Relaxed point defects in Pd2B (Pnnm)

Each is one defect in a periodic cell, named by the atoms that it adds and removes. Nearby atoms may have rearranged, and its site needn't be the most stable one. Unless it was free, the lattice is the bulk crystal's, which may come from another functional.

Co in place of one Pd atom (B16CoPd31, net moment 0.8 μB), relaxed in r2SCAN:
48
Lattice="-4.7014 -5.1473 6.2908 4.7014 -5.1473 6.2908 4.7014 5.1473 6.2908" pbc="T T T"
Pd 1.177 -0.757 1.575
Pd -1.217 -1.777 3.193
B -0.01 -0.02 3.159
B 2.362 -2.571 4.718
Pd 1.158 -0.812 4.73
B 2.385 2.594 4.72
Pd 1.204 -3.366 6.293
Pd -1.219 -1.775 6.293
Pd 3.578 -1.847 6.293
B -0.003 -0.002 6.293
B 4.695 -0.011 6.293
Pd 3.525 3.44 6.293
Pd -1.14 -4.345 7.849
Pd 1.171 -5.944 7.872
Pd 3.572 -4.326 7.868
B 2.362 -2.571 7.868
Pd 1.158 -0.812 7.855
Pd 5.838 -0.829 7.858
Pd 3.551 0.808 7.86
B 2.385 2.594 7.866
Pd -1.194 -6.911 9.433
B 0.004 -5.141 9.439
Pd 1.199 -3.372 9.446
Pd -1.217 -1.777 9.392
Pd 3.507 -1.764 9.444
B -0.01 -0.02 9.426
B 4.705 0.006 9.438
Pd 5.9 1.775 9.431
Pd 5.901 -3.398 9.454
Pd 1.137 -5.976 11.018
Pd -1.151 -4.34 11.016
Pd 3.548 -4.334 11.019
B 2.341 -2.559 11.016
Pd 1.177 -0.757 11.011
Pd 5.872 -0.797 11.005
Pd 3.561 0.802 11.027
B 2.27 -7.79 11.076
B 0.09 -10.162 12.584
Co 1.228 -8.479 12.584
Pd 1.186 -3.372 12.584
Pd 5.928 -3.37 12.583
Pd 3.511 -1.771 12.584
B 4.725 -0.005 12.584
B 2.27 -7.79 14.091
Pd 3.548 -4.334 14.148
B 2.341 -2.559 14.151
Pd 5.901 -3.398 15.714
Pd 3.572 -4.326 17.299
